Relaxed structures: R-3m RbHoS2(10-14) on Pm-3m BaSnO3(110)

2 cells of RbHoS2(10-14) on 3 of BaSnO3(110), with [1-210] along [001]; the film is strained by +2.5% and −1.8% in the plane and +0.3% along its normal. The learned potential PET-MAD placed the film on the substrate, for up to three pairs of terminations. DFT then relaxed up to 6 Å on each side of the interface, with the rest of the substrate held and the rest of the film rigid, and the same atoms of each slab alone.

The interface (21 Ba, 14 Ho, 63 O, 14 Rb, 28 S and 21 Sn atoms), relaxed in r2SCAN+rVV10:
161
Lattice="4.1233 0 0 0 17.4936 0 0 0 53.76" pbc="T T F"
O 2.063 4.47 6.655
O 2.063 10.302 6.655
O 2.063 16.133 6.655
Ba 0.001 5.684 7.664
Ba 0.001 11.515 7.664
Ba 0.001 17.346 7.664
O 0.001 2.621 7.808
O 0.001 8.452 7.808
O 0.001 14.284 7.808
Sn 2.063 2.974 7.905
Sn 2.063 8.805 7.905
Sn 2.063 14.636 7.905
O 2.062 1.304 9.103
O 2.062 7.136 9.103
O 2.062 12.967 9.103
O 2.058 4.23 9.476
O 2.058 10.061 9.476
O 2.058 15.892 9.476
O 4.123 0.017 10.735
Sn 2.061 5.826 10.739
O 4.123 5.848 10.735
Sn 2.061 11.657 10.739
O 4.123 11.679 10.735
Sn 2.061 17.488 10.739
Ba 4.121 2.889 10.785
Ba 4.121 8.72 10.785
Ba 4.121 14.551 10.785
O 2.062 1.458 12.208
O 2.062 4.373 12.208
O 2.062 7.289 12.208
O 2.062 10.205 12.208
O 2.062 13.12 12.208
O 2.062 16.036 12.208
Ba 0 0 13.665
O 0 2.916 13.665
Sn 2.062 2.916 13.665
Ba 0 5.831 13.665
O 0 8.747 13.665
Sn 2.062 8.747 13.665
Ba 0 11.662 13.665
O 0 14.578 13.665
Sn 2.062 14.578 13.665
O 2.062 1.458 15.123
O 2.062 4.373 15.123
O 2.062 7.289 15.123
O 2.062 10.205 15.123
O 2.062 13.12 15.123
O 2.062 16.036 15.123
O 0 0 16.581
Sn 2.062 0 16.581
Ba 0 2.916 16.581
O 0 5.831 16.581
Sn 2.062 5.831 16.581
Ba 0 8.747 16.581
O 0 11.662 16.581
Sn 2.062 11.662 16.581
Ba 0 14.578 16.581
O 2.062 1.458 18.039
O 2.062 4.373 18.039
O 2.062 7.289 18.039
O 2.062 10.205 18.039
O 2.062 13.12 18.039
O 2.062 16.036 18.039
Ba 0 0 19.497
O 0 2.916 19.497
Sn 2.062 2.916 19.497
Ba 0 5.831 19.497
O 0 8.747 19.497
Sn 2.062 8.747 19.497
Ba 0 11.662 19.497
O 0 14.578 19.497
Sn 2.062 14.578 19.497
O 2.062 1.458 20.954
O 2.062 4.373 20.954
O 2.062 7.289 20.954
O 2.062 10.205 20.954
O 2.062 13.12 20.954
O 2.062 16.036 20.954
Ba 0 2.891 22.329
O 0 0.04 22.356
O 0 5.874 22.415
Ba 0 8.727 22.418
O 0 11.649 22.41
Sn 2.062 11.664 22.417
Ba 0 14.583 22.375
Sn 2.062 17.464 22.402
Sn 2.062 5.854 22.457
O 2.062 15.893 23.65
O 2.062 4.339 23.796
O 2.062 10.092 23.754
O 2.062 1.249 24
O 2.062 12.971 24.033
O 2.062 7.164 24.148
O 0.001 2.736 25.105
Sn 2.062 2.859 25.135
O 0 14.474 25.107
Sn 2.062 14.657 25.232
Sn 2.062 8.866 25.341
Ba 0.001 11.667 25.39
O 0.001 8.517 25.461
Ba 0 17.406 25.589
Ba 0.001 5.565 25.65
O 2.062 16.165 26.458
O 2.063 10.397 26.628
O 2.063 3.989 26.698
S 0.004 13.136 28.161
Ho 2.065 11.356 28.712
S 0.004 1.302 28.82
Ho 2.065 3.267 28.802
S 0.003 5.043 28.825
Rb 2.065 7.404 28.994
Rb 2.068 15.867 29.007
S 0.003 9.689 29.198
S 2.065 11.79 31.472
S 2.066 3.038 31.559
Ho 0.004 1.257 31.736
Ho 0.004 9.977 31.838
Rb 0.004 14.296 31.754
Rb 0.004 5.594 31.934
S 2.065 16.909 32.039
S 2.066 8.152 32.106
S 0.004 1.355 34.536
S 0.004 10.102 34.536
Rb 2.066 3.868 34.786
Ho 2.065 8.243 34.783
Rb 2.066 12.615 34.786
Ho 2.065 16.99 34.783
S 0.002 6.383 35.036
S 0.002 15.129 35.036
S 2.066 8.32 37.517
S 2.066 17.067 37.517
Rb 0.004 2.086 37.767
Ho 0.003 6.461 37.764
Rb 0.004 10.833 37.767
Ho 0.003 15.208 37.764
S 2.064 4.6 38.017
S 2.064 13.347 38.017
S 0.004 6.537 40.498
S 0.004 15.284 40.498
Rb 2.066 0.304 40.748
Ho 2.065 4.679 40.745
Rb 2.066 9.05 40.748
Ho 2.065 13.426 40.745
S 0.002 2.818 40.998
S 0.002 11.565 40.998
S 2.066 4.742 43.527
S 2.066 13.488 43.527
Ho 0.003 2.934 43.76
Rb 0.005 7.236 43.768
Ho 0.003 11.68 43.76
Rb 0.005 15.982 43.768
S 2.063 1.053 43.887
S 2.063 9.8 43.887
Ho 2.063 0.97 46.518
S 0.004 2.859 46.513
Ho 2.063 9.717 46.518
S 0.004 11.606 46.513
Rb 2.069 5.413 47.012
S 0.003 8.029 46.958
Rb 2.069 14.159 47.012
S 0.003 16.776 46.958

The strained slab of R-3m RbHoS2(10-14) alone (14 Ho, 14 Rb and 28 S atoms), relaxed in r2SCAN+rVV10:
56
Lattice="4.1233 0 0 0 17.4936 0 0 0 32" pbc="T T F"
S 0.005 4.82 6.842
Rb 2.068 7.459 6.774
S 0.006 13.566 6.842
Rb 2.067 16.205 6.778
S 0.005 1.273 7.287
Ho 2.067 3.141 7.288
S 0.006 10.019 7.287
Ho 2.068 11.887 7.288
S 2.067 3.067 9.889
S 2.067 11.813 9.889
Ho 0.005 1.202 10.024
Rb 0.006 5.646 10.023
Ho 0.007 9.948 10.024
Rb 0.005 14.394 10.022
S 2.068 8.156 10.254
S 2.067 16.903 10.253
S 0.006 1.324 12.766
S 0.006 10.07 12.766
Rb 2.068 3.837 13.017
Ho 2.067 8.212 13.014
Rb 2.068 12.583 13.017
Ho 2.067 16.959 13.014
S 0.004 6.351 13.267
S 0.004 15.098 13.267
S 2.068 8.288 15.747
S 2.068 17.035 15.747
Rb 0.006 2.054 15.998
Ho 0.006 6.429 15.995
Rb 0.006 10.801 15.998
Ho 0.006 15.176 15.995
S 2.066 4.569 16.247
S 2.066 13.316 16.247
S 0.006 6.506 18.728
S 0.006 15.253 18.728
Rb 2.068 0.272 18.979
Ho 2.067 4.647 18.976
Rb 2.068 9.019 18.979
Ho 2.067 13.394 18.976
S 0.004 2.786 19.228
S 0.004 11.533 19.228
S 2.068 4.71 21.757
S 2.068 13.457 21.757
Ho 0.005 2.902 21.991
Rb 0.007 7.204 21.999
Ho 0.005 11.649 21.991
Rb 0.007 15.951 21.999
S 2.065 1.022 22.117
S 2.065 9.769 22.117
Ho 2.065 0.938 24.748
S 0.006 2.827 24.744
Ho 2.065 9.685 24.748
S 0.006 11.574 24.744
Rb 2.071 5.381 25.243
S 0.005 7.998 25.189
Rb 2.071 14.128 25.243
S 0.005 16.744 25.189
